Relaxed surfaces of Sn4S5 (I4/m)

Miller indices refer to the conventional cell with roughly a = 8.9 Å, c = 5.6 Å. A slab's termination, or an adsorbate's site, needn't be the most stable one. Unless it was free, the lattice is the bulk crystal's, which may come from another functional.

A (100) slab (15 S and 12 Sn atoms), relaxed in r2SCAN+rVV10:
27
Lattice="5.5633 0 0 0 8.82 0 0 0 26.7545" pbc="T T F"
Sn 0 8.358 7.156
S 2.782 8.155 7.567
Sn 2.782 2.052 8.02
S 0 1.856 8.397
S 2.782 4.653 9.339
S 0 7.317 9.504
Sn 2.782 7.141 9.886
S 2.782 1.359 10.581
Sn 0 0.872 10.766
Sn 2.782 3.747 11.585
S 0 3.427 11.797
Sn 0 6.306 12.497
S 2.782 6.113 12.844
S 0 0 13.377
S 2.782 2.707 13.91
Sn 0 2.513 14.258
S 0 5.393 14.957
Sn 2.782 5.073 15.169
Sn 0 7.948 15.988
S 2.782 7.461 16.174
Sn 2.782 1.679 16.869
S 0 1.502 17.25
S 2.782 4.167 17.416
S 0 6.964 18.357
Sn 2.782 6.768 18.734
S 2.782 0.665 19.188
Sn 0 0.462 19.599

A (130) slab (20 S and 16 Sn atoms), relaxed in r2SCAN+rVV10:
36
Lattice="5.5633 0 0 2.7816 13.9456 0 0 0 22.8" pbc="T T F"
S 5.789 1.928 6.444
Sn 2.75 2.512 7.069
Sn 2.748 8.363 7.05
Sn 5.526 5.555 7.226
S 2.805 5.749 7.244
S 2.965 11.436 7.183
S 5.586 8.131 7.297
S 5.675 13.887 7.328
Sn 8.131 13.789 7.473
S 2.76 2.749 9.741
S 2.804 8.408 9.707
Sn 2.854 11.147 9.73
Sn 2.779 5.412 9.852
S 5.567 5.592 9.906
Sn 5.581 8.316 9.924
S 0.023 0.047 9.955
Sn 2.746 0.103 10.048
S 5.612 11.215 9.995
Sn 5.6 11.047 12.711
Sn 2.768 2.835 12.831
S 2.785 5.558 12.847
S 2.759 11.105 12.803
S 5.516 13.883 12.764
Sn 5.571 5.74 12.903
Sn 5.492 0.004 13.028
S 5.548 2.743 13.047
S 5.587 8.401 13.018
Sn 2.995 11.308 15.285
S 5.451 11.21 15.432
S 2.767 3.021 15.457
S 5.549 5.403 15.51
Sn 2.824 5.597 15.528
S 8.161 13.661 15.575
Sn 5.603 2.789 15.704
Sn 5.592 8.639 15.691
S 2.555 9.222 16.313

A (101) slab (15 S and 12 Sn atoms), relaxed in r2SCAN+rVV10:
27
Lattice="6.8289 0 0 1.1331 6.7342 0 0 0 27.4623" pbc="T T F"
S 4.237 6.409 7.098
Sn 6.351 4.927 7.606
S 2.127 3.284 8.074
Sn 4.197 1.752 8.416
S 7.8 6.693 8.971
Sn 3.085 5.432 9.056
S 5.119 4.258 9.843
Sn 0.859 2.27 10.278
S 2.956 0.786 10.576
S 2.333 4.24 11.948
Sn 4.488 2.823 12.297
S 0.243 0.991 12.9
Sn 3.49 6.356 13.392
S 5.696 4.818 13.731
Sn 1.073 3.279 14.071
S 3.186 1.909 14.563
Sn 5.77 0.078 15.165
S 2.229 5.395 15.514
S 0.474 2.115 16.886
Sn 2.571 0.631 17.185
S 6.272 5.378 17.619
Sn 1.478 4.203 18.406
S 3.591 2.942 18.491
Sn 6.062 1.149 19.046
S 2.436 6.351 19.388
Sn 5.04 4.708 19.856
S 7.155 3.226 20.364

A (001) slab (20 S and 16 Sn atoms), relaxed in r2SCAN+rVV10:
36
Lattice="8.82 0 0 0 8.82 0 0 0 22.6249" pbc="T T F"
S 0 0 6.933
Sn 2.626 0.804 7.196
S 5.258 1.692 7.19
Sn 8.016 2.626 7.196
S 1.692 3.562 7.19
S 7.128 5.258 7.19
Sn 0.804 6.194 7.196
S 3.562 7.128 7.19
Sn 6.194 8.016 7.196
S 2.715 0.859 9.822
Sn 5.241 1.828 9.782
S 7.961 2.715 9.822
Sn 1.828 3.579 9.782
Sn 6.992 5.241 9.782
S 0.859 6.105 9.822
Sn 3.579 6.992 9.782
S 6.105 7.961 9.822
S 4.41 4.41 9.926
S 0 0 12.699
Sn 2.582 0.831 12.843
S 5.269 1.695 12.803
Sn 7.989 2.582 12.843
S 1.695 3.551 12.803
S 7.125 5.269 12.803
Sn 0.831 6.238 12.843
S 3.551 7.125 12.803
Sn 6.238 7.989 12.843
S 2.718 0.848 15.435
Sn 5.214 1.784 15.429
S 7.972 2.718 15.435
Sn 1.784 3.606 15.429
Sn 7.036 5.214 15.429
S 0.848 6.102 15.435
Sn 3.606 7.036 15.429
S 6.102 7.972 15.435
S 4.41 4.41 15.692

A (231) slab (25 S and 20 Sn atoms), relaxed in r2SCAN+rVV10 with the first 17 atoms held:
45
Lattice="6.8289 0 0 -1.1636 14.1506 0 0 0 26.3579" pbc="T T F"
Sn 2.268 8.979 11.089
S 5.636 3.788 11.342
Sn 1.041 12.722 11.619
S 4.594 7.485 11.778
S 3.337 11.226 12.341
Sn 0.062 5.989 12.5
S 3.459 0.773 12.777
Sn 5.664 9.732 13.029
S 2.266 4.561 13.179
Sn 4.534 13.54 13.329
S 1.074 8.349 13.581
Sn 4.47 3.132 13.858
S 0.031 12.046 14.017
S -0.062 1.637 14.58
Sn 2.328 10.55 14.739
S 5.725 5.333 15.016
Sn 2.265 0.142 15.269
Sn 3.168 3.482 7.439
S 5.349 2.145 7.934
S 4.23 5.636 8.483
Sn 1.299 0.515 8.605
Sn -0.317 4.321 8.872
S 3.292 9.616 8.994
Sn 5.403 8.36 9.307
S 2.196 13.347 9.356
S 2.306 2.77 9.755
Sn 4.549 1.291 10.28
S 1.264 6.689 10.308
S 0.09 10.353 10.718
S -1.083 14.024 10.769
Sn 3.374 5.232 10.888
Sn 1.159 3.889 15.469
S 4.452 9.248 15.589
S 3.278 12.919 15.64
S 3.268 2.433 16.05
Sn -0.017 7.83 16.078
S 2.226 6.352 16.603
S 1.173 9.925 17.002
Sn 5.958 0.762 17.051
S 0.076 13.656 17.364
Sn 4.849 4.801 17.486
Sn 3.233 8.606 17.753
S 0.302 3.485 17.875
S 6.013 6.977 18.424
Sn 1.365 5.64 18.919

A (301) slab (20 S and 16 Sn atoms), relaxed in r2SCAN+rVV10 with the first 16 atoms held:
36
Lattice="8.82 0 0 4.41 9.4385 0 0 0 25.0564" pbc="T T F"
Sn 2.583 5.307 10.494
S 6.094 2.05 10.703
Sn 5.24 8.232 10.913
S 8.82 4.919 11.229
Sn 3.58 1.606 11.544
S 11.546 7.787 11.754
Sn 6.237 4.531 11.963
S 0.875 1.186 12.339
S 3.535 4.132 12.718
Sn 6.993 0.787 13.094
S 6.094 6.969 13.302
Sn 9.65 3.712 13.512
S 4.41 0.399 13.828
Sn 3.58 6.524 14.144
S 7.136 3.267 14.354
Sn 1.827 0.011 14.562
S 5.4 0.676 7.364
Sn 2.763 0.536 7.843
Sn 5.438 3.093 8.346
S 10.575 6.605 8.381
Sn 8.116 6.096 8.948
S 4.418 9.372 8.879
S 2.933 2.896 9.097
Sn 10.827 8.966 9.379
S 5.134 5.822 9.907
S 7.775 8.582 9.997
S 9.865 6.174 15.059
S 12.506 8.934 15.15
Sn 6.813 5.79 15.677
S 1.477 2.421 15.959
Sn 9.524 8.661 16.108
S 4.402 5.385 16.178
Sn 7.792 2.224 16.711
S 7.065 8.151 16.676
Sn 10.466 4.782 17.213
S 7.83 4.641 17.692

A (211) slab (20 S and 16 Sn atoms), relaxed in r2SCAN+rVV10 with the first 14 atoms held:
36
Lattice="6.8289 0 0 -3.3992 9.8478 0 0 0 27.2055" pbc="T T F"
S 3.37 1.992 11.933
S 0 0 11.994
S 0.062 3.991 11.97
S 3.368 5.857 12.018
S 0.059 7.856 12.054
Sn 2.298 7.929 13.542
Sn 2.359 3.956 13.63
Sn -1.195 9.824 13.575
Sn -1.134 5.851 13.663
S 4.563 3.932 15.212
S 1.104 5.924 15.151
S -2.204 7.923 15.187
S 1.102 9.789 15.236
S 1.192 1.94 15.272
Sn 3.377 1.987 7.362
Sn -0.075 7.811 7.448
S 2.442 0.075 8.835
S 5.517 1.922 8.792
S 2.394 3.938 8.839
S -0.912 5.832 8.848
S 2.046 7.882 8.851
Sn 4.589 3.982 10.305
Sn 1.117 5.924 10.366
Sn 1.266 9.839 10.398
Sn 1.164 1.975 10.472
Sn 3.398 1.957 16.734
Sn -0.102 3.941 16.807
Sn 0.047 7.856 16.839
Sn 3.403 9.798 16.9
S 5.874 2.01 18.413
S 2.121 3.857 18.371
S -0.883 5.898 18.355
S 2.075 7.948 18.357
S -1.23 9.842 18.367
Sn 1.185 1.945 19.843
Sn 1.238 5.969 19.758

A (112) slab (25 S and 20 Sn atoms), relaxed in r2SCAN+rVV10 with the first 16 atoms held:
45
Lattice="6.8289 0 0 0 12.4733 0 0 0 26.4773" pbc="T T F"
Sn 2.359 1.239 11.238
S 2.237 7.545 11.184
S 3.368 3.69 11.688
Sn 3.431 10.06 11.716
S 4.563 0 12.221
Sn 5.694 2.413 12.726
S 5.758 8.783 12.754
Sn 6.767 11.234 13.204
S 0.059 4.928 13.258
S 1.104 1.308 13.724
Sn 1.226 7.476 13.778
S 2.235 9.927 14.228
Sn 2.298 3.823 14.257
S 3.43 6.237 14.761
S 4.625 2.546 15.294
Sn 4.561 8.65 15.266
S 0.704 12.131 6.919
Sn 1.014 2.064 7.676
S 1.292 8.661 7.796
S 2.322 5.01 8.41
Sn 2.121 10.941 8.392
Sn 3.417 7.468 8.725
S 3.192 1.276 8.796
Sn 4.434 3.743 9.145
S 4.336 10.227 9.167
S 5.901 6.115 9.758
Sn 6.773 8.508 10.101
S 0.189 2.415 10.29
Sn 1.117 4.915 10.664
S 1.207 11.299 10.73
Sn 5.632 5.011 15.734
S 5.771 11.17 15.89
Sn 0.137 1.205 16.313
S 6.797 7.492 16.327
S 1.05 3.752 16.702
Sn 1.202 10.095 16.829
S 2.205 12.423 17.192
Sn 3.597 2.429 17.788
S 3.655 8.703 17.819
S 4.691 4.849 18.168
Sn 4.675 11.074 18.392
S 5.877 1.44 18.696
Sn 5.839 7.645 18.818
Sn 0.011 3.802 19.12
S 0.117 9.975 19.142
